Relaxed structures: P-6m2 WC(10-10) on P-6m2 WN(10-10)

1 cell of WC(10-10) on 1 of WN(10-10), with [0001] along [1-210]; the film is strained by +0.4% and −0.6% in the plane and +0.1% along its normal. The learned potential PET-MAD placed the film on the substrate, for up to three pairs of terminations. DFT then relaxed up to 6 Å on each side of the interface, with the rest of the substrate held and the rest of the film rigid, and the same atoms of each slab alone.

The interface (5 C, 5 N and 10 W atoms), relaxed in r2SCAN+rVV10:
20
Lattice="2.8449 0 0 0 2.8878 0 0 0 35.84" pbc="T T F"
W 0 2.885 6.576
N 1.423 1.442 7.287
W 1.421 2.886 8.941
N 2.845 1.445 9.786
W 0 0 11.42
N 1.422 1.444 12.241
W 1.422 2.884 13.878
N 2.844 1.44 14.684
W 2.844 2.882 16.419
N 1.422 1.438 16.968
C 0.001 2.881 18.56
W 1.423 1.437 19.255
C 0 1.437 20.931
W 1.423 2.881 21.77
C 0 2.881 23.445
W 1.423 1.437 24.286
C 2.84 1.436 25.959
W 1.421 2.88 26.816
C 2.842 2.88 28.52
W 1.421 1.436 29.25

The slab of P-6m2 WN(10-10) alone (5 N and 5 W atoms), relaxed in r2SCAN+rVV10:
10
Lattice="2.8449 0 0 0 2.8878 0 0 0 24" pbc="T T F"
W 0 2.885 6.784
N 1.423 1.442 7.495
W 1.421 2.886 9.15
N 2.845 1.445 9.994
W 0 0 11.628
N 1.422 1.444 12.449
W 1.422 2.887 14.117
N 2.844 1.443 14.887
W 2.843 2.887 16.556
N 1.421 1.443 17.254

The strained slab of P-6m2 WC(10-10) alone (5 C and 5 W atoms), relaxed in r2SCAN+rVV10:
10
Lattice="2.8449 0 0 0 2.8878 0 0 0 24" pbc="T T F"
C 0.002 2.871 6.684
W 1.424 1.427 7.295
C 0.002 1.427 9.003
W 1.424 2.871 9.829
C 0.002 2.871 11.507
W 1.424 1.427 12.348
C 2.841 1.427 14.021
W 1.423 2.871 14.878
C 2.843 2.87 16.582
W 1.422 1.427 17.312
